Relaxed surfaces of CaNaIn4N4 (P2/m)

Miller indices refer to the conventional cell with roughly a = 6.0 Å, b = 3.4 Å, c = 8.2 Å, beta = 104.1°. A slab's termination, or an adsorbate's site, needn't be the most stable one. Unless it was free, the lattice is the bulk crystal's, which may come from another functional.

A (112) slab (10 Ca, 40 In, 40 N and 10 Na atoms), relaxed in r2SCAN+rVV10:
100
Lattice="6.872 0 0 -3.4377 21.0558 0 0 0 24.6154" pbc="T T F"
N 3.364 0.156 7.403
N 5.082 10.684 7.403
Na 5.162 2.027 7.479
Na 0.008 12.555 7.479
N 0.033 0.182 7.658
N 1.751 10.71 7.658
Ca 1.738 1.944 7.752
In 3.439 9.464 7.758
In -0.05 9.673 7.843
Ca 3.455 12.472 7.752
In -1.716 19.992 7.758
In 1.667 20.201 7.843
N 0.037 3.719 8.074
N 3.418 3.707 8.104
N -1.737 14.235 8.104
N 1.754 14.247 8.074
In 1.73 5.052 8.219
In 3.447 15.58 8.219
In 5.158 4.991 8.263
In 0.004 15.519 8.263
N 3.408 8.642 9.723
N -1.747 19.17 9.723
In 1.702 7.316 9.818
N -0.004 8.699 9.787
In 3.419 17.844 9.818
N 1.713 19.227 9.787
In 5.133 7.342 9.855
In -0.022 17.87 9.855
Ca 0.025 0.022 10.188
Na 3.405 0 10.202
Ca 1.742 10.549 10.188
Na 5.122 10.528 10.202
N 1.699 1.77 10.33
In 3.45 3.114 10.313
In -0.006 3.154 10.273
N 3.416 12.298 10.33
In -1.704 13.642 10.313
In 1.711 13.682 10.273
N 5.183 1.787 10.434
N 0.028 12.315 10.434
N 1.674 6.723 11.923
N 3.391 17.251 11.923
In -0.007 5.319 12.039
N 5.153 6.737 11.988
In 1.71 15.847 12.039
N -0.002 17.265 11.988
In 3.394 5.343 12.057
In -1.761 15.871 12.057
Ca -0.012 8.553 12.308
Na 3.424 8.553 12.308
Na -1.731 19.081 12.308
Ca 1.705 19.081 12.308
In 1.738 1.235 12.558
In 5.139 1.259 12.576
N 1.695 10.369 12.628
In -0.016 11.787 12.576
In 3.455 11.763 12.558
N 3.412 20.897 12.628
N 5.174 10.382 12.692
N 0.02 20.91 12.692
N -0.051 4.79 14.181
N 1.666 15.318 14.181
In 5.137 3.424 14.342
In 1.681 3.464 14.302
N 3.433 4.808 14.285
In -0.017 13.952 14.342
In 3.398 13.992 14.302
N -1.722 15.336 14.285
Na 1.727 6.578 14.413
Ca 5.107 6.556 14.427
Ca -0.048 17.084 14.427
Na 3.444 17.105 14.413
N -0.019 8.407 14.829
In 1.715 9.764 14.761
In 5.146 9.789 14.797
N 1.698 18.935 14.829
In -0.008 20.317 14.797
In 3.433 20.292 14.761
N 3.44 8.464 14.893
N -1.714 18.992 14.893
In 3.401 1.526 16.396
In -0.027 1.587 16.352
In -1.754 12.054 16.396
In 1.69 12.115 16.352
N 1.714 2.871 16.511
N 5.095 2.859 16.542
N -0.06 13.387 16.542
N 3.431 13.399 16.511
In 0.026 7.433 16.772
In 1.743 17.96 16.772
Ca 3.394 4.634 16.863
In 3.41 7.642 16.858
Ca -1.761 15.162 16.863
In -1.745 18.17 16.858
N 5.098 6.396 16.957
N -0.057 16.923 16.957
Na -0.031 4.551 17.137
Na 1.686 15.079 17.137
N 1.767 6.422 17.213
N 3.484 16.95 17.213

A (112) slab (10 Ca, 40 In, 40 N and 10 Na atoms, net moment 2 μB), relaxed in r2SCAN+rVV10:
100
Lattice="6.872 0 0 -3.4377 21.0558 0 0 0 26.8495" pbc="T T F"
N 3.343 0.082 7.488
Na 5.14 2.037 7.644
In -1.724 19.868 7.579
N 0.057 0.07 7.677
In 1.677 20.13 7.696
Ca 1.727 1.942 7.809
N 0.023 3.712 8.1
N 3.4 3.706 8.127
In 5.144 5.009 8.297
In 1.714 5.058 8.254
N -1.716 18.174 8.828
N 1.729 18.995 9.552
In 1.658 7.346 9.817
In 5.194 7.413 9.839
N 3.4 8.672 9.794
N 0.018 8.737 9.926
Na 5.152 10.458 9.91
In 3.435 17.789 9.899
Ca 1.65 10.439 10.045
In -0.02 17.874 9.962
Na 3.455 0.114 10.119
Ca 6.795 0.151 10.157
N 1.675 1.737 10.298
In 3.435 3.126 10.337
In -0.023 3.189 10.317
N 5.165 1.764 10.362
N 3.386 12.244 10.36
N 0.007 12.266 10.359
In -1.745 13.514 10.504
In 1.704 13.581 10.451
N 1.691 6.706 11.944
N 3.414 17.235 11.914
N 5.15 6.723 12.027
N -0.014 17.251 11.97
In 0.003 5.304 12.085
In 3.402 5.339 12.068
In -1.748 15.868 12.111
In 1.709 15.857 12.052
Ca -0.02 8.512 12.274
Na 3.423 8.509 12.312
Ca 1.71 19.123 12.434
In 1.724 1.195 12.536
In 5.112 1.244 12.546
Na -1.753 19.066 12.518
N 3.4 20.837 12.536
N 1.683 10.326 12.593
In -0.031 11.727 12.568
In 3.429 11.688 12.569
N -0.001 20.836 12.567
N 5.154 10.338 12.705
N 1.683 15.32 14.144
In 1.679 3.408 14.313
In 5.163 3.359 14.303
N -0.034 4.823 14.283
N 3.437 4.822 14.314
Na 1.718 6.593 14.331
In -0.004 13.931 14.281
In 3.407 13.97 14.28
N -1.718 15.332 14.256
Ca 5.127 6.536 14.416
Na 3.414 17.149 14.537
Ca -0.015 17.146 14.576
In 1.713 9.791 14.738
In 5.128 9.802 14.797
N 1.687 18.936 14.822
In 3.435 20.32 14.781
In -0.038 20.355 14.764
N -0.021 8.408 14.88
N 3.422 8.424 14.935
N -1.726 18.953 14.905
In 1.71 12.145 16.345
In -1.739 12.078 16.399
In 3.426 1.414 16.533
In -0.032 1.477 16.512
N 5.109 2.839 16.487
N -0.042 13.393 16.491
N 3.451 13.415 16.49
N 1.728 2.866 16.552
Na -0.052 4.489 16.73
Ca 3.479 4.452 16.692
Ca -1.685 15.22 16.804
In -0.016 7.785 16.888
Na 1.685 15.201 16.939
N -0.053 16.922 16.924
In 3.402 7.87 16.95
In 1.642 18.246 17.011
In -1.693 18.313 17.033
N 3.437 16.987 17.055
N 5.108 6.663 17.298
N 1.681 7.485 18.022
In -1.749 20.601 18.596
In 1.692 20.65 18.552
N 0.002 0.897 18.722
N 3.38 0.891 18.749
Ca 1.676 2.661 19.04
Na 5.134 2.566 19.205
N 3.346 4.533 19.173
In 5.16 5.528 19.154
In 1.689 5.79 19.27
N 0.06 4.521 19.361

A (20-3) slab (6 Ca, 24 In, 24 N and 6 Na atoms, net moment 1.4 μB), relaxed in r2SCAN+rVV10:
60
Lattice="3.4468 0 0 0 20.967 0 0 0 26.7828" pbc="T T F"
N 0 8.545 7.537
Na 1.723 10.417 7.458
N 1.723 19.265 7.54
In 1.723 7.437 7.725
Ca 0 0.06 7.786
In 0 18.083 7.832
N 0 12.188 8.026
N 1.723 1.793 8.069
In 1.723 13.452 8.132
In 0 3.138 8.26
In 1.723 15.756 9.719
N 0 17.075 9.685
N 1.723 6.712 9.796
In 0 5.372 9.979
Ca 0 8.526 10.126
Na 1.723 19.046 10.125
In 0 11.646 10.195
In 1.723 1.22 10.324
N 0 20.855 10.277
N 1.723 10.262 10.357
N 1.723 15.234 11.874
In 0 13.825 12.025
In 1.723 3.36 12.107
N 0 4.721 12.051
Ca 0 17.034 12.224
Na 1.723 6.558 12.377
In 0 20.255 12.448
In 1.723 9.752 12.52
N 1.723 18.825 12.526
N 0 8.426 12.629
N 0 13.235 14.154
In 0 1.405 14.335
N 1.723 2.836 14.257
In 1.723 11.908 14.262
Na 1.723 15.102 14.406
Ca 0 4.626 14.559
N 0 16.939 14.732
In 1.723 18.3 14.676
In 0 7.835 14.758
N 1.723 6.426 14.909
N 1.723 11.398 16.425
N 0 0.805 16.506
In 1.723 20.441 16.459
In 0 10.014 16.587
Na 1.723 2.614 16.657
Ca 0 13.134 16.657
In 0 16.288 16.803
N 1.723 14.948 16.987
N 0 4.585 17.098
In 1.723 5.904 17.064
In 0 18.522 18.522
In 1.723 8.208 18.651
N 1.723 19.867 18.714
N 0 9.472 18.757
Ca 0 0.634 18.997
In 0 3.578 18.95
In 1.723 14.223 19.057
N 1.723 2.395 19.243
N 0 13.115 19.246
Na 1.723 11.243 19.325

A (001) slab (2 Ca, 8 In, 8 N and 2 Na atoms, net moment 1.8 μB), relaxed in r2SCAN+rVV10:
20
Lattice="3.4468 0 0 0 5.945 0 0 0 27.9779" pbc="T T F"
In 1.723 0.894 7.248
In 0 3.802 7.819
N 0 1.777 8.271
N 1.723 4.907 8.333
Ca 0 0.029 10.138
Na 1.723 2.907 10.182
N 1.723 0.948 11.535
N 0 3.979 11.533
In 0 2.002 12.586
In 1.723 4.91 12.602
In 0 1.931 15.392
In 1.723 4.969 15.375
N 1.723 2.985 16.443
N 0 5.899 16.445
Na 1.723 1.026 17.796
Ca 0 3.904 17.84
N 1.723 4.971 19.644
N 0 2.156 19.707
In 0 0.131 20.159
In 1.723 3.039 20.73

A (10-2) slab (6 Ca, 24 In, 24 N and 6 Na atoms, net moment 1.5 μB), relaxed in r2SCAN+rVV10:
60
Lattice="3.4468 0 0 0 25.2819 0 0 0 27.6189" pbc="T T F"
In 0 22.273 7.597
N 1.723 23.474 7.674
Ca 0 25.204 8.252
N 1.723 1.584 8.79
N 0 20.664 8.937
In 0 2.9 9.204
In 1.723 7.397 9.448
In 1.723 19.571 9.357
N 0 8.513 9.492
Na 1.723 10.376 9.771
Na 1.723 22.942 10.174
N 0 24.612 10.629
N 0 11.984 10.658
In 1.723 0.661 10.914
In 1.723 13.203 10.994
In 0 4.903 11.223
N 1.723 6.236 11.309
In 0 17.529 11.306
N 1.723 18.94 11.397
Ca 0 8.041 12.032
Ca 0 20.622 12.155
N 1.723 22.29 12.536
N 1.723 9.662 12.612
In 0 11.081 12.717
In 0 23.743 12.706
In 1.723 2.513 12.965
In 1.723 15.173 12.955
N 0 3.878 13.158
N 0 16.531 13.172
Na 1.723 5.685 13.739
Na 1.723 18.301 13.88
N 0 7.455 14.447
N 0 20.107 14.461
In 1.723 8.813 14.664
In 1.723 21.473 14.654
In 0 0.243 14.913
In 0 12.905 14.902
N 1.723 14.324 15.007
N 1.723 1.696 15.083
Ca 0 3.364 15.464
Ca 0 15.945 15.587
N 1.723 5.046 16.222
In 0 6.457 16.313
N 1.723 17.749 16.31
In 0 19.083 16.396
In 1.723 10.783 16.625
In 1.723 23.325 16.705
N 0 12.002 16.961
N 0 24.656 16.99
Na 1.723 1.044 17.445
Na 1.723 13.61 17.848
N 0 15.473 18.127
In 1.723 16.589 18.171
In 1.723 4.414 18.262
In 0 21.086 18.415
N 0 3.322 18.682
N 1.723 22.402 18.829
Ca 0 24.063 19.367
N 1.723 0.512 19.945
In 0 1.713 20.022
